Relaxed structures: P63/mmc Zn(0001) on P4/nmm BaZrN2(001)

15 cells of Zn(0001) on 5 of BaZrN2(001), with [25-70] along [120]; the film is strained by +0.2% and −3.6% in the plane and +3.9% along its normal. The learned potential PET-MAD placed the film on the substrate, for up to three pairs of terminations. DFT then relaxed up to 6 Å on each side of the interface, with the rest of the substrate held and the rest of the film rigid, and the same atoms of each slab alone.

The interface (Ba30N60Zn75Zr30), relaxed in r2SCAN+rVV10:
195
Lattice="4.1627 8.3253 0 -8.3253 4.1627 0 0 0 50.4" pbc="T T F"
Ba -4.155 2.078 7.483
Ba 0.007 2.078 7.483
Ba -4.155 6.241 7.483
Ba 0.008 6.241 7.483
Ba -4.155 10.404 7.483
N -6.248 4.157 7.831
N -2.086 4.157 7.831
N 2.077 4.157 7.831
N -2.085 8.32 7.831
N 2.077 8.32 7.831
Zr -6.243 4.161 9.807
Zr -2.081 4.161 9.807
Zr -6.243 8.323 9.807
Zr -2.081 8.323 9.807
Zr 2.082 8.323 9.807
N -2.082 2.079 10.544
N -4.16 4.159 10.541
N 0.002 4.159 10.541
N -6.244 6.242 10.544
N -2.082 6.242 10.544
N 2.081 6.242 10.544
N -4.16 8.322 10.541
N 0.002 8.322 10.541
N -2.082 10.404 10.544
N -4.16 12.485 10.541
Zr -4.163 2.081 11.265
Zr 0 2.081 11.265
Zr -4.163 6.244 11.265
Zr 0 6.244 11.265
Zr -4.163 10.406 11.265
N -4.163 2.081 13.254
N 0 2.081 13.254
N -4.163 6.244 13.254
N 0 6.244 13.254
N -4.163 10.407 13.254
Ba -6.244 4.163 13.437
Ba -2.081 4.163 13.437
Ba 2.081 4.163 13.437
Ba -2.081 8.325 13.437
Ba 2.081 8.325 13.437
Ba -4.163 2.081 15.982
Ba 0 2.081 15.982
Ba -4.163 6.244 15.982
Ba 0 6.244 15.982
Ba -4.163 10.407 15.982
N -6.244 4.163 16.165
N -2.081 4.163 16.165
N 2.081 4.163 16.165
N -2.081 8.325 16.165
N 2.081 8.325 16.165
Zr -6.244 4.163 18.156
Zr -2.081 4.163 18.156
Zr 2.081 4.163 18.156
Zr -2.081 8.325 18.156
Zr 2.081 8.325 18.156
N 0 0 18.89
N -2.081 2.081 18.89
N -4.163 4.163 18.89
N 0 4.163 18.89
N -6.244 6.244 18.89
N -2.081 6.244 18.89
N 2.081 6.244 18.89
N -4.163 8.325 18.89
N 0 8.325 18.89
N -2.081 10.407 18.89
Zr -4.163 2.081 19.624
Zr 0 2.081 19.624
Zr -4.163 6.244 19.624
Zr 0 6.244 19.624
Zr -4.163 10.407 19.624
N -4.163 2.081 21.616
N 0 2.081 21.616
N -4.163 6.244 21.616
N 0 6.244 21.616
N -4.163 10.407 21.616
Ba -6.244 4.163 21.798
Ba -2.081 4.163 21.798
Ba 2.081 4.163 21.798
Ba -2.081 8.325 21.798
Ba 2.081 8.325 21.798
Ba -4.163 2.081 24.343
Ba 0 2.081 24.343
Ba -4.163 6.244 24.343
Ba 0 6.244 24.343
Ba -4.163 10.407 24.343
N -6.244 4.163 24.526
N -2.081 4.163 24.526
N 2.081 4.163 24.526
N -2.081 8.325 24.526
N 2.081 8.325 24.526
Zr -6.253 4.172 26.511
Zr -2.066 4.164 26.519
Zr 2.068 4.161 26.519
Zr -2.07 8.316 26.511
Zr 2.083 8.325 26.519
N -2.05 2.084 27.249
N -4.155 4.169 27.179
N -4.167 8.319 27.178
N -2.079 10.407 27.183
N -0.009 0.026 27.273
N 0.002 4.163 27.327
N -2.041 6.237 27.267
N 2.054 6.241 27.251
N -6.28 6.252 27.268
N 0.013 8.298 27.27
Zr -4.162 2.083 27.931
Zr -4.16 6.244 27.928
Zr -4.159 10.404 27.931
Zr -0.008 2.089 28.055
Zr 0.011 6.238 28.056
N -4.189 2.132 29.873
N -4.158 6.248 29.873
N -4.132 10.359 29.874
N -0.062 2.061 30.086
N 0.067 6.271 30.087
Ba -2.256 4.218 30.227
Ba -6.069 8.262 30.222
Ba 2.092 8.321 30.174
Ba -6.187 4.058 30.252
Ba -2.131 8.415 30.257
Zn -0.166 2.059 32.06
Zn 0.2 6.271 32.062
Zn -2.784 2.443 33.217
Zn 2.818 5.874 33.213
Zn -3.761 4.983 33.338
Zn -4.535 7.49 33.333
Zn -0.373 8.825 33.291
Zn -3.767 11.976 33.297
Zn -5.361 3.008 33.401
Zn 1.229 3.899 33.388
Zn -1.196 4.41 33.379
Zn -6.296 5.585 33.389
Zn -2.005 6.894 33.385
Zn 2.096 8.314 33.402
Zn -2.936 9.466 33.4
Zn -0.645 0.497 35.642
Zn -1.47 2.945 35.627
Zn 0.183 4.921 35.63
Zn -4.807 6.027 35.635
Zn -0.625 7.394 35.638
Zn -5.651 8.544 35.636
Zn 1.023 9.344 35.617
Zn -3.99 10.476 35.621
Zn 1 2.42 35.663
Zn -3.965 3.512 35.653
Zn -6.489 4.091 35.651
Zn -2.303 5.456 35.653
Zn 1.836 6.847 35.656
Zn -3.142 7.965 35.663
Zn -1.471 9.898 35.669
Zn -0.397 1.941 37.918
Zn -2.894 2.496 37.918
Zn -5.392 3.051 37.918
Zn 1.268 3.884 37.918
Zn -1.229 4.439 37.918
Zn -3.727 4.994 37.918
Zn -6.225 5.549 37.918
Zn 0.436 6.382 37.918
Zn -2.062 6.937 37.918
Zn -4.559 7.492 37.918
Zn 2.101 8.324 37.918
Zn -0.397 8.879 37.918
Zn -2.894 9.434 37.918
Zn -5.392 9.989 37.918
Zn -3.727 11.932 37.918
Zn -0.67 0.467 40.3
Zn 0.995 2.409 40.3
Zn -1.503 2.964 40.3
Zn -4 3.519 40.3
Zn -6.498 4.074 40.3
Zn 0.162 4.907 40.3
Zn -2.335 5.462 40.3
Zn -4.833 6.017 40.3
Zn 1.827 6.849 40.3
Zn -0.67 7.404 40.3
Zn -3.168 7.959 40.3
Zn -5.665 8.514 40.3
Zn 0.995 9.347 40.3
Zn -1.503 9.902 40.3
Zn -4 10.457 40.3
Zn -0.425 1.934 42.752
Zn -2.923 2.489 42.752
Zn -5.42 3.044 42.752
Zn 1.24 3.876 42.752
Zn -1.258 4.431 42.752
Zn -3.755 4.986 42.752
Zn -6.253 5.542 42.752
Zn 2.905 5.819 42.752
Zn 0.407 6.374 42.752
Zn -2.09 6.929 42.752
Zn -4.588 7.484 42.752
Zn 2.072 8.317 42.752
Zn -0.425 8.872 42.752
Zn -2.923 9.427 42.752
Zn -3.755 11.924 42.752

The strained slab of P63/mmc Zn(0001) alone (Zn75), relaxed in r2SCAN+rVV10:
75
Lattice="4.1627 8.3253 0 -8.3253 4.1627 0 0 0 23.04" pbc="T T F"
Zn -0.375 1.945 6.88
Zn -2.872 2.5 6.88
Zn -5.37 3.055 6.88
Zn 1.29 3.887 6.881
Zn -1.207 4.442 6.881
Zn -3.705 4.997 6.88
Zn -6.202 5.553 6.88
Zn 0.458 6.385 6.88
Zn -2.04 6.94 6.88
Zn -4.537 7.495 6.88
Zn 2.123 8.327 6.88
Zn -0.375 8.883 6.88
Zn -2.872 9.438 6.88
Zn -5.37 9.993 6.88
Zn -3.705 11.935 6.88
Zn -0.622 0.475 9.246
Zn 1.043 2.417 9.246
Zn -1.454 2.972 9.246
Zn -3.952 3.527 9.246
Zn -6.449 4.082 9.245
Zn 0.211 4.915 9.246
Zn -2.287 5.47 9.245
Zn -4.784 6.025 9.246
Zn 1.876 6.857 9.246
Zn -0.622 7.413 9.246
Zn -3.119 7.968 9.246
Zn -5.617 8.523 9.246
Zn 1.043 9.355 9.245
Zn -1.454 9.91 9.246
Zn -3.952 10.465 9.246
Zn -0.367 1.947 11.512
Zn -2.864 2.502 11.512
Zn -5.362 3.057 11.512
Zn 1.298 3.889 11.512
Zn -1.199 4.444 11.512
Zn -3.697 4.999 11.512
Zn -6.194 5.554 11.512
Zn 0.466 6.387 11.512
Zn -2.032 6.942 11.512
Zn -4.529 7.497 11.512
Zn 2.131 8.329 11.512
Zn -0.367 8.884 11.512
Zn -2.864 9.44 11.512
Zn -5.362 9.995 11.512
Zn -3.697 11.937 11.512
Zn -0.64 0.472 13.894
Zn 1.025 2.414 13.894
Zn -1.473 2.969 13.894
Zn -3.97 3.524 13.894
Zn -6.468 4.079 13.894
Zn 0.192 4.912 13.894
Zn -2.305 5.467 13.894
Zn -4.803 6.022 13.894
Zn 1.857 6.855 13.894
Zn -0.64 7.41 13.894
Zn -3.138 7.965 13.894
Zn -5.635 8.52 13.894
Zn 1.025 9.352 13.894
Zn -1.473 9.907 13.894
Zn -3.97 10.462 13.894
Zn -0.395 1.939 16.346
Zn -2.893 2.494 16.346
Zn -5.39 3.049 16.346
Zn 1.27 3.882 16.346
Zn -1.228 4.437 16.346
Zn -3.725 4.992 16.346
Zn -6.223 5.547 16.346
Zn 0.437 6.379 16.346
Zn -2.06 6.934 16.346
Zn -4.558 7.489 16.346
Zn 2.102 8.322 16.346
Zn -0.395 8.877 16.346
Zn -2.893 9.432 16.346
Zn -5.39 9.987 16.346
Zn -3.725 11.93 16.346
